Relaxed structures: Nb2C

Hydrostatic pressure was applied to Nb2C. The atoms and the lattice relaxed at each pressure.

Nb2C (P-31m), at 3 GPa, relaxed in r2SCAN (VASP):
{"group": "P-31m", "cell": {"a": 5.409, "c": 4.927}, "sites": [["C", "1a", 0, 0, 0], ["C", "2d", "1/3", "2/3", 0.5], ["Nb", "6k", 0, 0.3377, 0.2487]]}

Nb2C (P-31m), at 3 GPa, relaxed in PBEsol (VASP):
{"group": "P-31m", "cell": {"a": 5.363, "c": 4.903}, "sites": [["C", "1a", 0, 0, 0], ["C", "2d", "1/3", "2/3", 0.5], ["Nb", "6k", 0, 0.3368, 0.2499]]}

Nb2C (P-31m), at 6 GPa, relaxed in r2SCAN (VASP):
{"group": "P-31m", "cell": {"a": 5.389, "c": 4.909}, "sites": [["C", "1a", 0, 0, 0], ["C", "2d", "1/3", "2/3", 0.5], ["Nb", "6k", 0, 0.3377, 0.2484]]}

Nb2C (P-31m), at 6 GPa, relaxed in PBEsol (VASP):
{"group": "P-31m", "cell": {"a": 5.343, "c": 4.885}, "sites": [["C", "1a", 0, 0, 0], ["C", "2d", "1/3", "2/3", 0.5], ["Nb", "6k", 0, 0.3369, 0.2496]]}

Nb2C (P-31m), at 9 GPa, relaxed in r2SCAN (VASP):
{"group": "P-31m", "cell": {"a": 5.369, "c": 4.891}, "sites": [["C", "1a", 0, 0, 0], ["C", "2d", "1/3", "2/3", 0.5], ["Nb", "6k", 0, 0.3377, 0.2482]]}

Nb2C (P-31m), at 9 GPa, relaxed in PBEsol (VASP):
{"group": "P-31m", "cell": {"a": 5.325, "c": 4.868}, "sites": [["C", "1a", 0, 0, 0], ["C", "2d", "1/3", "2/3", 0.5], ["Nb", "6k", 0, 0.3369, 0.2493]]}
